Relaxed structures from a DFT study of interstitial H near the interface of amorphous SiO2 on amorphous InGaZnO4

They can include metastable forms and reference structures, such as a clean host or a free molecule. Learned potentials proposed many of the starting structures, and made any amorphous part.

A periodic cell (Ga20HIn20O150Si35Zn20, charge -1), relaxed in r2SCAN:
246
Lattice="11 0 0 0 11 0 0 0 26.3236" pbc="T T T"
O 4.767 10.312 0.04
Si 9.319 10.062 0.114
O 7.628 9.979 0.154
O 9.784 0.536 0.414
O 6.747 1.894 0.377
O 1.541 7.485 0.492
Zn 8.859 2.134 0.607
O 4.65 3.73 0.556
Zn 0.466 5.775 0.596
Ga 6.295 0.167 0.729
O 2.154 2.524 0.715
O 2.116 10.463 0.79
In 5.403 5.799 0.919
O 9.564 6.005 1.002
O 6.657 7.465 1.149
O 9.98 9.022 1.195
Ga 0.904 8.693 1.918
Zn 3.002 3.884 1.98
In 8.638 7.528 1.954
In 1.907 1.013 2.192
O 9.05 3.213 2.182
O 1.073 4.732 2.203
O 6.087 10.788 2.488
O 4.305 5.394 2.665
Zn 4.638 9.371 2.661
O 2.687 8.446 2.814
Ga 10.692 3.608 2.862
O 6.03 2.851 3.144
O 10.949 7.45 3.092
O 0.739 10.241 3.132
O 0.462 2.015 3.341
O 3.533 10.922 3.293
O 3.159 2.53 3.433
Zn 7.881 2.453 3.494
Zn 3.678 6.992 3.708
O 8.168 8.506 3.746
Ga 5.573 4.514 3.77
O 7.03 5.651 3.937
Zn 0.815 5.892 3.93
Zn 7.406 10.26 3.879
In 5.051 1.212 3.99
Ga 2.271 9.841 4.132
O 8.581 0.782 4.243
O 5.139 8.225 4.206
O 10.357 4.512 4.505
In 10.661 0.566 4.649
In 9.988 8.162 4.817
O 2.461 6.136 4.939
Zn 6.818 7.405 4.884
Ga 2.568 2.211 5.163
O 6.163 10.888 5.287
O 1.783 0.55 5.381
O 4.784 4.563 5.436
In 8.381 4.913 5.393
O 7.296 3.095 5.577
O 2.742 9.016 5.683
O 10.718 9.785 5.8
O 4.273 1.896 5.921
Zn 4.988 9.334 5.918
O 8.679 6.938 5.988
O 0.283 6.951 6.074
O 10.125 1.765 6.346
O 1.863 3.556 6.267
Zn 10.866 3.559 6.262
Ga 3.175 4.95 6.273
In 7.921 1.176 6.372
Ga 1.99 7.52 6.475
Ga 5.643 3.458 6.708
O 6.175 7.906 6.868
In 1.997 10.474 7.24
O 9.468 4.652 7.278
O 3.198 6.414 7.422
Ga 10.072 6.466 7.398
O 8.225 10.321 7.362
O 6.137 1.78 7.63
O 6.574 4.88 7.631
Zn 10.074 9.847 7.62
O 4.256 10.133 7.593
Ga 4.49 0.957 7.663
O 4.004 3.907 7.906
Ga 7.422 8.771 7.892
Zn 5.319 6.552 8.082
O 1.579 8.574 8.116
O 2.737 1.262 8.214
Zn 10.375 1.652 8.381
O 9.2 7.935 8.414
O 8.478 2.163 8.469
Ga 2.411 3.038 8.492
O 0.338 10.961 8.51
Ga 7.948 3.998 8.589
O 0.572 3.208 8.821
O 0.36 6.111 8.764
Ga 6.779 1.487 9.437
In 2.256 6.985 9.396
H 9.301 7.729 9.365
O 4.35 7.632 9.495
O 6.851 9.109 9.608
O 5.011 0.716 9.727
Ga 10.758 4.639 9.681
Zn 4.878 4.199 9.85
In 4.739 9.616 9.751
O 6.636 3.301 9.946
O 8.918 4.915 9.907
Zn 0.933 9.72 10.036
O 3.174 3.071 10.277
O 6.19 5.974 10.51
O 3.393 5.617 10.612
O 2.825 10.14 10.775
O 7.612 0.745 10.909
In 8.306 9.756 10.948
O 10.283 10.383 10.88
In 3.164 1.154 10.997
O 1.333 8.037 11.077
Ga 7.871 5.811 11.221
O 0.497 4.986 11.347
Ga 4.738 6.752 11.314
O 9.747 2.547 11.448
Zn 2.332 4.277 11.536
O 8.939 7.288 11.585
In 7.715 2.683 11.847
Ga 10.573 0.94 11.857
O 1.274 1.637 11.986
O 4.746 8.52 12.049
In 0.121 6.919 12.349
O 5.685 2.532 12.39
Zn 10.528 3.872 12.643
O 7.625 4.652 12.645
In 2.673 8.951 12.723
O 7.557 9.501 12.867
O 3.585 1.116 13.096
O 4.531 5.739 13.105
O 9.904 0.086 13.434
O 2.15 6.893 13.408
O 2.413 4.196 13.481
Zn 8.474 7.876 13.492
Ga 5.736 9.206 13.535
Si 5.087 1.552 13.574
O 5.912 0.15 13.697
O 10.202 5.535 13.669
O 10.351 8.406 13.676
Zn 7.889 0.226 13.785
O 1.338 10.155 13.771
In 5.919 4.247 13.904
Si 3.08 5.649 13.911
In 1.89 2.077 14.003
O 8.195 2.12 14.056
Si 10.8 9.893 14.143
O 10.837 2.712 14.166
O 6.631 7.73 14.37
O 4.067 9.214 14.527
O 5.068 2.553 14.817
Si 9.451 2.567 15.005
Si 9.738 5.477 15.215
O 3.383 5.672 15.506
O 8.634 6.663 15.455
O 9.085 4.045 15.579
O 6.337 5.305 15.562
Si 6.981 6.739 15.623
O 10.343 10.022 15.713
O 2.079 2.057 15.99
O 0.032 5.713 16.142
Si 4.032 9.704 16.085
O 9.719 1.556 16.238
O 5.367 10.591 16.298
O 2.727 10.551 16.49
O 7.884 10.778 16.475
Si 9.493 0.012 16.66
Si 3.573 5.136 17.025
O 6.608 7.452 17.023
Si 2.456 1.029 17.139
O 4.378 3.761 17.077
O 4.167 8.482 17.123
Si 6.499 0.196 17.251
O 6.304 1.796 17.388
Si 0.566 5.529 17.641
O 2.079 4.964 17.655
Si 4.956 2.541 17.932
Si 5.23 7.526 17.875
O 3.78 1.431 18.007
O 4.438 6.13 17.978
O 1.263 0.936 18.229
O 9.917 10.76 18.191
O 0.55 7.017 18.294
O 10.575 4.56 18.489
O 6.46 10.555 18.739
Si 10.912 0.713 19.052
O 10.068 2.075 19.285
O 5.723 8.093 19.321
O 5.364 3.098 19.407
O 2.595 8.123 19.612
Si 1.15 7.395 19.73
Si 10.338 3.585 19.756
Si 5.865 9.615 19.906
O 4.34 9.977 20.344
O 3.127 4.013 20.413
O 0.267 0.041 20.47
O 0.162 8.407 20.514
O 1.345 6.036 20.57
O 0.66 3.522 20.672
Si 4.708 3.855 20.657
O 9.112 4.119 20.692
O 5.266 5.367 20.857
Si 3.33 8.837 20.876
Si 1.784 4.578 21.083
O 6.736 9.766 21.249
Si 0.604 9.736 21.345
O 4.053 7.665 21.747
O 2.178 9.594 21.719
O 4.962 3.005 22.008
Si 5.023 6.41 22.071
Si 8.823 3.962 22.278
O 6.491 6.961 22.413
O 7.538 3.025 22.519
O 1.94 4.71 22.676
O 10.825 9.828 22.733
O 6.074 0.822 22.846
O 8.908 8.035 22.838
Si 6.752 10.353 22.782
Si 6.105 2.421 22.984
O 10.159 3.414 22.998
O 8.541 5.406 23.009
O 8.331 10.595 23.112
Si 7.86 6.878 23.227
O 4.386 5.562 23.323
Si 9.435 9.465 23.427
O 6.081 9.351 23.83
Si 2.928 5.072 23.889
O 5.769 2.873 24.501
Si 10.581 3.433 24.573
O 2.364 6.375 24.681
O 0.758 2.349 24.793
O 2.975 3.716 24.785
O 7.589 6.92 24.83
O 9.704 9.39 25.006
O 3.016 0.942 25.106
O 2.84 9.101 25.064
O 10.921 4.924 25.158
O 9.153 3.156 25.328
Si 2.26 2.38 25.425
In 8.716 5.258 25.647
Si 2.75 7.588 25.695
In 6.191 8.456 25.651
Si 3.166 10.493 25.885
Si 5.953 3.204 26.078
O 4.301 7.282 26.174
O 6.874 4.551 26.278

A periodic cell (Ga20HIn20O150Si35Zn20, charge -1), relaxed in r2SCAN:
246
Lattice="11 0 0 0 11 0 0 0 26.3236" pbc="T T T"
O 4.761 10.311 0.032
O 7.626 9.983 0.15
Si 9.317 10.069 0.109
O 9.78 0.542 0.413
O 6.735 1.896 0.354
O 1.536 7.481 0.483
Zn 8.845 2.135 0.594
O 4.644 3.737 0.55
Zn 0.464 5.773 0.59
Ga 6.286 0.17 0.719
O 2.154 2.514 0.705
O 2.105 10.455 0.771
In 5.403 5.799 0.931
O 9.562 6.003 0.998
O 6.656 7.465 1.146
O 9.982 9.024 1.181
In 8.642 7.534 1.938
Ga 0.901 8.692 1.903
Zn 2.99 3.88 1.975
In 1.897 1.003 2.175
O 9.036 3.214 2.168
O 1.063 4.722 2.188
O 6.078 10.788 2.476
O 4.29 5.384 2.663
Zn 4.644 9.364 2.665
Ga 10.683 3.596 2.847
O 2.692 8.44 2.793
O 6.015 2.832 3.138
O 10.943 7.45 3.073
O 0.734 10.236 3.111
O 0.452 2.004 3.317
O 3.525 10.92 3.271
O 3.15 2.527 3.43
Zn 7.866 2.443 3.473
Zn 3.67 6.988 3.705
O 8.164 8.522 3.709
Ga 5.556 4.494 3.766
O 7.015 5.62 3.902
Zn 0.785 5.886 3.917
Zn 7.399 10.265 3.865
In 5.032 1.204 3.992
Ga 2.265 9.836 4.105
O 8.569 0.789 4.229
O 5.143 8.208 4.202
O 10.351 4.5 4.486
In 10.65 0.574 4.643
In 9.974 8.16 4.801
O 2.436 6.121 4.915
Zn 6.831 7.387 4.864
Ga 2.546 2.208 5.153
O 6.15 10.885 5.269
O 1.771 0.545 5.366
O 4.771 4.538 5.434
In 8.382 4.889 5.36
O 7.271 3.089 5.589
O 2.725 9.006 5.647
O 10.672 9.799 5.775
O 4.244 1.879 5.93
O 8.632 6.908 5.882
Zn 5.022 9.316 5.927
O 0.243 6.942 6.062
O 10.12 1.805 6.314
O 1.845 3.553 6.25
Zn 10.854 3.605 6.287
Ga 3.159 4.93 6.253
In 7.915 1.171 6.363
Ga 1.964 7.503 6.416
Ga 5.626 3.442 6.721
O 6.206 7.915 6.865
In 1.984 10.451 7.205
O 9.433 4.694 7.28
O 3.237 6.425 7.349
Ga 10.001 6.553 7.431
O 8.169 10.395 7.432
O 6.108 1.76 7.643
Zn 10.034 9.758 7.618
O 4.24 10.107 7.582
Ga 4.471 0.929 7.655
O 6.539 4.859 7.664
O 3.974 3.902 7.918
Ga 7.53 8.711 7.885
Zn 5.369 6.544 8.043
O 1.618 8.544 8.076
O 2.729 1.225 8.267
Zn 10.367 1.629 8.333
O 9.254 8.039 8.309
O 8.479 2.16 8.444
O 0.315 10.938 8.449
Ga 2.411 3.014 8.525
Ga 7.952 3.987 8.579
O 0.385 6.054 8.699
O 0.569 3.179 8.831
In 2.323 6.916 9.27
Ga 6.814 1.417 9.409
O 4.377 7.586 9.49
O 6.859 9.01 9.596
Ga 10.747 4.63 9.662
In 4.788 9.563 9.724
O 4.996 0.649 9.755
O 6.649 3.234 9.937
Zn 4.909 4.161 9.86
O 8.909 4.881 9.921
H 0.088 7.526 10.043
Zn 0.927 9.793 9.977
O 3.201 3.046 10.307
O 6.15 5.878 10.56
O 3.313 5.654 10.65
O 0.78 7.845 10.663
O 7.635 0.654 10.877
In 8.364 9.617 10.876
O 2.735 9.988 10.86
O 10.304 10.362 10.896
In 3.155 1.075 10.961
Ga 7.862 5.775 11.235
Ga 4.719 6.737 11.324
O 9.735 2.499 11.448
O 0.457 4.957 11.355
Zn 2.293 4.247 11.519
O 8.918 7.219 11.695
In 7.698 2.625 11.806
Ga 10.579 0.912 11.859
O 1.29 1.604 11.973
O 4.787 8.517 12.074
O 5.676 2.48 12.375
In 0.112 6.855 12.434
Zn 10.465 3.841 12.636
O 7.633 4.581 12.645
O 7.614 9.478 12.836
In 2.818 9.105 12.907
O 3.587 1.009 13.083
O 4.534 5.742 13.109
O 2.176 6.964 13.287
O 9.945 0.071 13.457
O 2.381 4.241 13.475
Zn 8.501 7.861 13.536
Ga 5.821 9.195 13.529
Si 5.082 1.502 13.556
O 5.946 0.123 13.697
Zn 7.93 0.218 13.684
O 10.2 5.477 13.715
O 10.399 8.39 13.699
In 5.918 4.208 13.886
Si 3.071 5.686 13.877
O 1.358 10.175 13.881
In 1.901 2.077 13.981
O 8.201 2.089 14.065
O 10.839 2.691 14.158
Si 10.811 9.881 14.189
O 6.67 7.745 14.41
O 4.147 9.216 14.594
O 5.019 2.524 14.784
Si 9.463 2.527 15.01
Si 9.731 5.429 15.257
O 6.309 5.299 15.535
O 3.328 5.752 15.485
O 8.633 6.618 15.49
O 9.091 3.994 15.618
Si 6.982 6.716 15.64
O 10.307 9.97 15.743
O 2.088 2.08 15.967
Si 4.076 9.75 16.141
O 9.756 1.519 16.24
O 0.031 5.706 16.16
O 5.389 10.658 16.326
O 2.752 10.584 16.505
O 7.895 10.781 16.57
Si 9.503 10.992 16.697
O 4.386 3.809 17.017
Si 3.562 5.178 16.995
O 6.615 7.419 17.048
Si 2.471 1.073 17.131
O 4.206 8.539 17.184
Si 6.513 0.248 17.297
O 6.325 1.853 17.393
O 2.085 4.973 17.651
Si 0.572 5.536 17.656
Si 4.965 2.605 17.9
Si 5.247 7.538 17.904
O 3.793 1.494 17.99
O 4.419 6.161 17.968
O 1.284 0.99 18.225
O 9.971 10.749 18.217
O 0.558 7.026 18.301
O 10.584 4.566 18.501
O 6.424 10.614 18.786
Si 10.946 0.734 19.061
O 10.072 2.079 19.291
O 5.751 8.11 19.344
O 5.36 3.177 19.371
O 2.595 8.116 19.641
Si 1.14 7.408 19.745
Si 10.343 3.589 19.765
Si 5.858 9.634 19.932
O 3.126 4.063 20.407
O 4.33 9.975 20.371
O 0.328 0.075 20.477
O 0.156 8.439 20.509
Si 4.707 3.893 20.644
O 1.304 6.049 20.592
O 0.667 3.522 20.677
O 9.114 4.127 20.691
O 5.278 5.396 20.864
Si 3.325 8.833 20.906
Si 1.776 4.594 21.09
O 6.734 9.778 21.27
Si 0.611 9.758 21.352
O 4.051 7.667 21.778
O 2.173 9.584 21.753
O 4.963 3.014 21.976
Si 5.029 6.418 22.093
Si 8.821 3.973 22.277
O 6.49 6.977 22.437
O 7.533 3.041 22.515
O 1.94 4.713 22.681
O 10.809 9.865 22.724
O 6.062 0.839 22.85
O 8.908 8.055 22.834
Si 6.742 10.371 22.799
Si 6.096 2.439 22.973
O 10.156 3.419 22.993
O 8.547 5.42 23.005
O 8.319 10.616 23.132
Si 7.87 6.893 23.232
O 4.394 5.551 23.332
Si 9.428 9.486 23.427
O 6.068 9.369 23.843
Si 2.933 5.065 23.893
O 5.754 2.898 24.486
Si 10.577 3.432 24.568
O 2.369 6.366 24.686
O 0.752 2.346 24.787
O 2.974 3.704 24.779
O 7.607 6.934 24.836
O 9.71 9.402 25.002
O 3.008 0.933 25.092
O 2.842 9.091 25.053
O 10.918 4.922 25.155
O 9.146 3.157 25.318
Si 2.255 2.37 25.416
In 8.713 5.257 25.646
Si 2.751 7.583 25.694
In 6.186 8.457 25.654
Si 3.162 10.485 25.873
Si 5.943 3.213 26.065
O 4.301 7.279 26.178
O 6.868 4.556 26.271

A periodic cell (Ga20HIn20O150Si35Zn20, charge +1), relaxed in HSE06:
246
Lattice="11 0 0 0 11 0 0 0 26.3236" pbc="T T T"
O 4.755 10.313 0.023
Si 9.322 10.088 0.092
O 7.631 9.973 0.183
O 9.769 0.552 0.438
O 6.721 1.904 0.413
O 1.555 7.491 0.514
Zn 8.852 2.156 0.557
O 4.652 3.763 0.562
Zn 0.434 5.806 0.578
Ga 6.275 0.163 0.702
O 2.156 2.504 0.712
O 2.129 10.444 0.806
In 5.391 5.807 0.899
O 9.527 6.048 0.985
O 6.636 7.469 1.112
O 10.004 9.043 1.159
In 8.609 7.608 1.841
Ga 0.919 8.723 1.893
Zn 3.001 3.872 1.95
In 1.883 1.006 2.173
O 9.075 3.219 2.16
O 1.053 4.736 2.196
O 6.029 10.802 2.469
O 4.309 5.422 2.667
Zn 4.586 9.4 2.679
O 2.706 8.468 2.834
Ga 10.699 3.606 2.862
O 10.984 7.484 3.088
O 0.726 10.255 3.115
O 6.004 2.85 3.199
O 0.466 2.018 3.347
O 3.489 10.944 3.34
O 3.133 2.538 3.421
Zn 7.859 2.482 3.409
O 8.167 8.568 3.625
Zn 3.657 7.003 3.739
Ga 5.538 4.519 3.778
Zn 7.409 10.318 3.809
O 7 5.621 3.907
Zn 0.805 5.903 3.889
In 5.011 1.22 3.985
Ga 2.222 9.851 4.142
O 8.542 0.857 4.224
O 5.13 8.245 4.238
O 10.351 4.514 4.505
In 10.613 0.613 4.642
Zn 6.846 7.427 4.784
In 9.957 8.164 4.756
O 2.411 6.146 4.962
Ga 2.508 2.184 5.128
In 8.409 4.954 5.334
O 6.187 10.941 5.256
O 1.698 0.543 5.394
O 4.746 4.577 5.446
O 7.284 3.196 5.638
O 2.609 9.024 5.702
O 10.47 9.848 5.725
O 8.59 6.962 5.797
O 4.203 1.856 5.878
Zn 5.075 9.38 5.92
O 0.21 7.028 6.113
O 1.812 3.542 6.222
In 7.877 1.229 6.345
O 10.052 1.825 6.325
Zn 10.809 3.62 6.339
Ga 3.117 4.926 6.262
Ga 1.931 7.515 6.505
Ga 5.647 3.533 6.718
O 6.203 7.99 6.892
In 1.955 10.466 7.241
O 9.391 4.808 7.293
O 3.186 6.411 7.409
Ga 10.027 6.619 7.492
O 8.079 10.508 7.548
Ga 4.464 0.966 7.606
O 6.071 1.863 7.601
Zn 9.964 9.833 7.592
O 4.255 10.139 7.551
O 6.442 4.952 7.745
O 3.897 3.865 7.857
Zn 5.216 6.638 7.926
Ga 7.499 8.783 7.916
O 2.71 1.22 8.172
O 1.639 8.58 8.179
O 9.208 8.096 8.253
Zn 10.288 1.624 8.355
Ga 2.322 2.971 8.43
O 0.273 10.942 8.449
O 8.426 2.279 8.451
Ga 7.913 4.098 8.602
O 0.501 3.22 8.717
O 0.437 6.104 8.73
Ga 6.775 1.543 9.379
In 2.311 6.964 9.421
O 4.395 7.607 9.511
O 5.022 0.7 9.674
Zn 4.765 4.024 9.731
Ga 10.793 4.667 9.654
O 6.864 8.955 9.682
In 4.729 9.613 9.687
O 6.58 3.368 9.946
O 8.958 4.911 9.935
Zn 0.92 9.638 10.001
O 3.075 2.994 10.218
H 6.683 7.43 10.318
O 3.589 5.52 10.564
O 6.518 6.54 10.746
O 2.852 10.115 10.732
O 7.637 0.74 10.784
In 8.348 9.772 10.916
O 10.319 10.36 10.881
In 3.167 1.109 11.001
O 1.428 7.981 11.103
O 0.575 4.951 11.306
Ga 8.132 5.801 11.368
Ga 4.756 6.723 11.416
O 9.788 2.481 11.463
Zn 2.405 4.257 11.527
In 7.764 2.602 11.845
O 9.143 7.246 11.752
Ga 10.62 0.885 11.909
O 1.313 1.587 12.012
O 4.737 8.493 12.082
O 5.754 2.469 12.376
In 0.214 6.888 12.408
Zn 10.651 3.796 12.626
O 7.617 4.574 12.593
In 2.721 8.943 12.764
O 7.612 9.475 12.822
O 3.645 1.087 13.061
O 4.605 5.682 13.092
O 2.251 6.843 13.386
O 9.951 0.012 13.458
O 2.492 4.15 13.457
Ga 5.781 9.175 13.547
Si 5.147 1.5 13.553
Zn 8.589 7.931 13.57
O 5.969 0.102 13.685
O 10.302 5.45 13.66
O 10.494 8.37 13.77
O 1.408 10.169 13.782
Zn 7.94 0.155 13.895
In 5.993 4.174 13.936
Si 3.153 5.594 13.916
In 1.954 2.012 14.025
O 8.26 2.07 14.034
O 10.898 2.642 14.158
Si 10.886 9.873 14.202
O 6.708 7.766 14.412
O 4.111 9.203 14.534
O 5.125 2.501 14.791
Si 9.507 2.528 14.993
Si 9.807 5.43 15.2
O 8.7 6.624 15.391
O 9.131 4.008 15.541
O 6.397 5.301 15.519
O 3.457 5.613 15.496
Si 7.055 6.723 15.622
O 10.414 10.025 15.757
O 2.143 1.975 15.989
O 0.077 5.678 16.142
Si 4.094 9.672 16.105
O 9.759 1.541 16.239
O 5.414 10.583 16.289
O 7.926 10.781 16.444
O 2.781 10.486 16.536
Si 9.534 0.008 16.686
Si 3.626 5.103 17.034
O 6.71 7.38 17.05
O 4.412 3.717 17.08
O 4.281 8.432 17.102
Si 2.495 0.969 17.166
Si 6.54 0.178 17.255
O 6.329 1.771 17.417
O 2.126 4.965 17.643
Si 0.608 5.517 17.647
Si 5.32 7.477 17.881
O 3.806 1.397 18.033
Si 4.977 2.509 17.963
O 4.51 6.092 17.965
O 1.279 0.892 18.224
O 9.919 10.763 18.219
O 0.578 7.005 18.286
O 10.619 4.548 18.488
O 6.517 10.509 18.723
Si 10.936 0.706 19.07
O 10.107 2.074 19.285
O 5.79 8.06 19.324
O 5.365 3.08 19.432
O 2.615 8.111 19.596
Si 1.17 7.39 19.724
Si 10.36 3.584 19.759
Si 5.905 9.587 19.895
O 4.376 9.945 20.305
O 3.134 4.007 20.445
O 0.29 0.042 20.486
O 0.19 8.408 20.503
O 1.363 6.035 20.568
O 0.666 3.528 20.693
Si 4.712 3.841 20.679
O 9.121 4.115 20.678
O 5.277 5.349 20.876
Si 3.354 8.826 20.852
Si 1.789 4.582 21.095
O 6.751 9.772 21.247
Si 0.638 9.728 21.34
O 4.065 7.658 21.734
O 2.212 9.594 21.699
O 4.967 3 22.032
Si 5.024 6.404 22.071
Si 8.828 3.973 22.261
O 6.484 6.962 22.429
O 7.545 3.044 22.524
O 1.93 4.726 22.69
O 10.863 9.801 22.734
O 8.912 8.042 22.84
Si 6.785 10.369 22.766
O 6.104 0.832 22.866
Si 6.124 2.428 22.991
O 10.161 3.432 22.992
O 8.55 5.416 23.001
O 8.366 10.61 23.074
Si 7.867 6.884 23.21
O 4.377 5.573 23.333
Si 9.455 9.475 23.401
O 6.126 9.378 23.835
Si 2.929 5.065 23.892
O 5.793 2.878 24.517
Si 10.567 3.456 24.56
O 2.367 6.344 24.73
O 0.731 2.37 24.817
O 2.97 3.701 24.785
O 7.594 6.921 24.819
O 9.694 9.429 24.989
O 2.976 0.927 25.107
O 2.827 9.089 25.068
O 10.888 4.941 25.168
O 9.132 3.188 25.306
Si 2.241 2.374 25.414
In 8.701 5.272 25.625
In 6.195 8.45 25.61
Si 2.751 7.582 25.7
Si 3.154 10.483 25.874
Si 5.954 3.219 26.084
O 4.304 7.292 26.179
O 6.876 4.56 26.312

A periodic cell (Ga20HIn20O150Si35Zn20, charge -1), relaxed in HSE06:
246
Lattice="11 0 0 0 11 0 0 0 26.3236" pbc="T T T"
Si 9.299 10.075 0.102
O 7.61 9.977 0.167
O 9.742 0.551 0.395
O 6.713 1.911 0.405
O 4.636 3.774 0.548
O 1.536 7.513 0.524
Zn 8.848 2.159 0.611
Zn 0.423 5.814 0.629
Ga 6.264 0.174 0.709
O 2.159 2.534 0.714
O 2.173 10.504 0.804
In 5.368 5.811 0.918
O 9.517 6.06 1.007
O 6.644 7.45 1.103
O 9.965 9.041 1.181
In 8.597 7.594 1.909
Zn 2.959 3.901 2.006
Ga 0.904 8.694 1.965
In 1.885 1.029 2.192
O 9.024 3.248 2.183
O 1.029 4.748 2.219
O 6.009 10.787 2.456
O 4.296 5.424 2.671
Zn 4.572 9.406 2.747
Ga 10.658 3.627 2.892
O 2.672 8.474 2.863
O 10.943 7.458 3.108
O 0.718 10.26 3.103
O 5.962 2.859 3.167
O 0.388 2 3.274
O 3.477 10.953 3.346
O 3.074 2.538 3.429
Zn 7.825 2.516 3.478
O 8.144 8.562 3.669
Ga 5.547 4.532 3.793
Zn 3.634 7.005 3.775
Zn 7.37 10.31 3.839
O 7.009 5.64 3.929
In 4.988 1.236 4.01
Zn 0.774 5.889 3.999
O 8.515 0.846 4.212
O 5.11 8.23 4.246
Ga 2.195 9.896 4.178
O 10.331 4.525 4.523
In 10.591 0.637 4.644
In 9.944 8.168 4.79
Zn 6.808 7.425 4.873
O 2.409 6.161 4.987
Ga 2.503 2.232 5.18
O 6.12 10.909 5.231
O 1.686 0.576 5.388
O 4.758 4.588 5.44
In 8.398 4.958 5.4
O 7.283 3.178 5.561
O 2.641 9.061 5.715
O 10.549 9.848 5.697
O 8.59 6.976 5.844
O 4.188 1.875 5.873
Zn 4.98 9.394 5.957
O 0.212 7.048 6.144
O 1.824 3.626 6.191
In 7.88 1.258 6.347
O 10.053 1.839 6.306
Ga 3.168 4.954 6.34
Zn 10.849 3.617 6.472
Ga 1.949 7.55 6.527
Ga 5.671 3.566 6.749
O 6.164 8.007 6.889
O 9.421 4.81 7.297
In 1.969 10.537 7.279
O 3.236 6.475 7.393
O 8.135 10.495 7.388
Ga 9.977 6.658 7.514
O 6.089 1.834 7.569
O 6.616 4.98 7.636
Zn 9.989 9.813 7.557
O 4.174 10.259 7.562
Ga 4.392 1.109 7.672
O 4.117 3.858 7.871
Ga 7.464 8.847 7.875
Zn 5.404 6.626 8.139
O 2.633 1.415 8.171
O 1.655 8.597 8.19
O 9.152 8.148 8.26
Zn 10.265 1.578 8.376
O 8.409 2.23 8.418
O 0.267 10.916 8.453
Ga 2.307 3.199 8.601
Ga 7.942 4.059 8.611
O 0.345 3.155 8.737
H 2.07 4.785 8.788
O 0.244 6.25 8.848
Ga 6.753 1.509 9.369
In 2.288 6.862 9.389
O 4.35 7.647 9.507
Ga 10.776 4.669 9.636
O 6.793 9.178 9.566
In 4.69 9.646 9.649
O 4.975 0.75 9.668
Zn 4.822 4.128 9.836
O 6.603 3.32 9.923
O 8.939 4.838 9.967
Zn 0.907 9.576 9.98
O 3.166 3.013 10.342
O 6.321 6.119 10.501
O 3.546 5.586 10.642
O 2.843 10.12 10.748
O 7.63 0.735 10.791
In 8.311 9.725 10.846
O 10.293 10.314 10.867
In 3.165 1.113 11.039
O 1.407 7.953 11.094
Ga 7.945 5.809 11.245
O 0.536 4.934 11.319
Ga 4.832 6.765 11.318
O 9.77 2.439 11.483
Zn 2.389 4.311 11.548
O 9.016 7.224 11.694
In 7.746 2.647 11.786
Ga 10.61 0.846 11.881
O 1.298 1.543 12.032
O 4.749 8.485 12.095
In 0.133 6.868 12.34
O 5.753 2.477 12.382
Zn 10.572 3.8 12.613
O 7.646 4.592 12.611
In 2.7 8.873 12.719
O 7.569 9.48 12.767
O 3.639 1.123 13.113
O 4.601 5.708 13.135
O 2.206 6.839 13.407
O 9.957 10.995 13.45
O 2.484 4.165 13.489
Zn 8.524 7.91 13.499
Ga 5.768 9.191 13.539
Si 5.152 1.53 13.576
O 5.96 0.119 13.706
Zn 7.939 0.183 13.724
O 10.275 5.457 13.669
O 10.415 8.339 13.726
O 1.393 10.066 13.786
In 5.991 4.223 13.899
Si 3.148 5.617 13.924
In 1.942 2.075 14.014
O 8.259 2.062 14.03
O 10.89 2.667 14.167
Si 10.86 9.823 14.177
O 6.729 7.797 14.438
O 4.115 9.204 14.547
O 5.16 2.541 14.808
Si 9.498 2.516 14.988
Si 9.789 5.418 15.204
O 6.374 5.324 15.528
O 3.417 5.647 15.522
O 8.697 6.608 15.452
O 9.123 3.991 15.562
Si 7.057 6.732 15.637
O 10.383 9.98 15.739
O 2.132 1.989 15.991
O 0.07 5.65 16.148
Si 4.091 9.684 16.1
O 9.762 1.514 16.229
O 5.401 10.604 16.315
O 2.776 10.497 16.542
O 7.921 10.76 16.519
Si 9.531 10.981 16.671
Si 3.613 5.124 17.039
O 4.406 3.742 17.094
O 6.699 7.393 17.068
O 4.268 8.456 17.121
Si 2.499 0.985 17.157
Si 6.535 0.191 17.272
O 6.336 1.789 17.431
Si 0.599 5.506 17.647
O 2.121 4.969 17.677
Si 5.307 7.492 17.885
O 3.811 1.412 18.026
Si 4.978 2.525 17.954
O 4.491 6.111 17.985
O 1.306 0.911 18.248
O 9.961 10.743 18.202
O 0.553 6.998 18.288
O 10.616 4.541 18.507
O 6.479 10.543 18.755
Si 10.95 0.696 19.059
O 10.112 2.059 19.291
O 5.77 8.075 19.336
O 5.356 3.086 19.435
O 2.59 8.118 19.598
Si 1.15 7.387 19.72
Si 10.358 3.569 19.766
Si 5.88 9.6 19.907
O 4.351 9.95 20.332
O 0.288 0.03 20.484
O 3.123 4 20.469
O 0.168 8.397 20.509
O 1.354 6.034 20.563
O 0.657 3.526 20.714
Si 4.705 3.836 20.685
O 9.113 4.087 20.685
O 5.268 5.345 20.883
Si 3.332 8.821 20.858
Si 1.778 4.587 21.106
Si 0.617 9.719 21.344
O 6.734 9.779 21.256
O 4.045 7.648 21.73
O 2.189 9.576 21.714
O 4.968 2.99 22.033
Si 5.013 6.404 22.074
Si 8.819 3.966 22.269
O 6.472 6.965 22.422
O 7.542 3.027 22.532
O 1.913 4.76 22.697
O 10.841 9.799 22.736
O 8.898 8.039 22.835
Si 6.772 10.361 22.78
O 6.092 0.824 22.889
Si 6.117 2.422 23.005
O 10.147 3.44 23.017
O 8.53 5.418 22.97
O 8.354 10.604 23.085
Si 7.853 6.88 23.21
O 4.366 5.581 23.337
Si 9.438 9.464 23.414
O 6.124 9.348 23.829
Si 2.911 5.096 23.904
O 5.784 2.89 24.519
Si 10.555 3.473 24.588
O 2.358 6.385 24.726
O 0.728 2.393 24.825
O 2.956 3.732 24.785
O 7.584 6.912 24.814
O 9.68 9.403 24.998
O 2.978 0.963 25.082
O 2.813 9.117 25.073
O 10.876 4.963 25.183
O 9.129 3.198 25.342
Si 2.24 2.401 25.426
In 6.184 8.461 25.634
In 8.689 5.283 25.665
Si 2.734 7.615 25.717
Si 3.166 10.522 25.863
Si 5.944 3.228 26.092
O 4.287 7.313 26.194
O 6.861 4.57 26.313
O 4.776 10.342 26.274
